Relaxed structures: P-3m1 AgScSe2(10-10) on P-3m1 SrMg2As2(0001)

2 cells of AgScSe2(10-10) on 3 of SrMg2As2(0001), with [1-213] along [1-100]; the film is strained by +0.2% and −1.9% in the plane and +0.9% along its normal. The learned potential PET-MAD placed the film on the substrate, for up to three pairs of terminations. DFT then relaxed up to 6 Å on each side of the interface, with the rest of the substrate held and the rest of the film rigid, and the same atoms of each slab alone.

The interface (14 Ag, 18 As, 18 Mg, 14 Sc, 28 Se and 9 Sr atoms), relaxed in r2SCAN+rVV10:
101
Lattice="0 7.6245 0 -6.603 -3.8122 0 0 0 57.6" pbc="T T F"
Mg -4.406 -2.538 6.535
Mg -2.205 1.274 6.535
Mg -0.004 5.087 6.535
As -2.204 -1.269 7.122
As -4.405 2.544 7.122
As -0.003 2.544 7.122
Sr -6.602 -3.808 9.132
Sr -4.401 0.004 9.132
Sr -2.2 3.816 9.132
As -4.402 -2.542 11.051
As -2.201 1.271 11.051
As 0 5.083 11.051
Mg -2.201 -1.271 11.858
Mg -4.402 2.541 11.858
Mg 0 2.542 11.858
Mg -4.402 -2.542 13.756
Mg -2.201 1.271 13.756
Mg 0 5.083 13.756
As -2.201 -1.271 14.563
As -4.402 2.541 14.563
As 0 2.542 14.563
Sr -4.402 0 16.501
Sr 0 0 16.501
Sr -2.201 3.812 16.501
As -4.402 -2.542 18.44
As -2.201 1.271 18.44
As 0 5.083 18.44
Mg -2.201 -1.271 19.247
Mg -4.402 2.541 19.247
Mg 0 2.542 19.247
Mg -4.402 -2.542 21.145
Mg -2.201 1.271 21.145
Mg 0 5.083 21.145
As -2.197 -1.269 21.945
As -4.402 2.532 21.949
As -0.007 2.546 21.96
Sr -2.192 3.804 23.835
Sr -4.362 0.042 23.908
Sr -0.05 7.587 23.88
As -4.431 -2.553 25.397
As -6.596 1.296 25.925
As -2.247 1.126 26.354
Mg -6.511 -1.385 26.465
Mg -4.32 2.751 26.599
Mg -2.381 6.079 26.709
Ag -6.096 1.269 28.43
Se -2.992 4.135 28.612
Se -6.131 -1.476 28.944
Sc -2.035 1.772 29.346
Sc -5.289 3.857 29.862
Ag -3.606 -1.181 29.998
Se -1.149 -0.548 30.577
Se -4.521 1.398 30.572
Se -1.468 2.934 31.85
Se -4.683 -2.692 32.126
Ag -5.604 -0.113 32.727
Ag -2.024 5.445 32.794
Sc -0.6 0.712 33.02
Sc -3.808 2.562 33.049
Se -2.99 0.259 34.124
Se -6.291 2.165 34.124
Se -6.411 -1.832 35.238
Se -3.11 3.886 35.238
Ag -3.877 -1.263 36.378
Sc -2.225 1.596 36.377
Sc -5.526 3.502 36.377
Ag -0.575 4.455 36.378
Se -1.339 -0.695 37.518
Se -4.641 1.212 37.518
Se -1.459 2.933 38.632
Se -4.761 4.839 38.632
Ag -5.527 -0.31 39.771
Sc -0.574 0.643 39.771
Sc -3.876 2.549 39.771
Ag -2.226 5.408 39.771
Se -2.99 0.259 40.911
Se -6.291 2.165 40.911
Se -6.411 -1.832 42.025
Se -3.11 3.886 42.025
Ag -3.877 -1.263 43.164
Sc -2.225 1.596 43.164
Sc -5.526 3.502 43.164
Ag -0.575 4.455 43.164
Se -1.339 -0.695 44.305
Se -4.641 1.212 44.305
Se -1.459 2.933 45.419
Se -4.761 4.839 45.419
Sc -0.58 0.642 46.547
Sc -3.882 2.548 46.547
Ag -5.59 -0.403 46.605
Ag -2.289 5.316 46.605
Se -3.034 0.204 47.569
Se -6.336 2.11 47.569
Se -6.482 -1.958 48.938
Se -3.181 3.76 48.938
Ag -3.905 -1.306 49.824
Ag -0.604 4.413 49.824
Sc -2.409 1.286 49.861
Sc -5.71 3.192 49.861
Se -1.421 -0.818 51.086
Se -4.722 1.089 51.086

The strained slab of P-3m1 AgScSe2(10-10) alone (14 Ag, 14 Sc and 28 Se atoms), relaxed in r2SCAN+rVV10:
56
Lattice="0 7.6245 0 -6.603 -3.8122 0 0 0 35.84" pbc="T T F"
Se -6.321 -1.704 6.647
Se -3.02 4.014 6.648
Ag -3.821 -1.186 7.812
Sc -5.335 3.817 7.85
Ag -0.519 4.531 7.813
Sc -2.032 1.912 7.85
Se -1.263 -0.569 8.761
Se -4.564 1.338 8.761
Se -1.403 2.999 10.133
Se -4.704 4.905 10.132
Ag -5.448 -0.199 11.015
Ag -2.147 5.517 11.021
Sc -0.553 0.658 11.164
Sc -3.855 2.564 11.164
Se -2.979 0.263 12.273
Se -6.281 2.169 12.273
Se -6.401 -1.828 13.386
Se -3.099 3.891 13.386
Ag -3.866 -1.259 14.526
Sc -2.215 1.601 14.526
Sc -5.516 3.507 14.526
Ag -0.565 4.46 14.526
Se -1.329 -0.69 15.666
Se -4.63 1.216 15.666
Se -1.449 2.938 16.78
Se -4.75 4.844 16.78
Ag -5.517 -0.306 17.919
Sc -0.564 0.648 17.919
Sc -3.865 2.554 17.919
Ag -2.215 5.413 17.919
Se -2.979 0.263 19.06
Se -6.281 2.169 19.06
Se -6.401 -1.828 20.173
Se -3.099 3.891 20.173
Ag -3.866 -1.259 21.313
Sc -2.215 1.601 21.313
Sc -5.516 3.507 21.313
Ag -0.565 4.46 21.313
Se -1.329 -0.69 22.453
Se -4.63 1.216 22.453
Se -1.449 2.938 23.567
Se -4.75 4.844 23.567
Sc -0.57 0.647 24.696
Sc -3.871 2.553 24.696
Ag -5.58 -0.398 24.753
Ag -2.278 5.32 24.753
Se -3.024 0.209 25.718
Se -6.325 2.115 25.718
Se -6.472 -1.954 27.087
Se -3.17 3.765 27.087
Ag -3.895 -1.301 27.973
Sc -2.398 1.291 28.009
Sc -5.7 3.197 28.009
Ag -0.593 4.417 27.973
Se -1.411 -0.813 29.234
Se -4.712 1.093 29.234
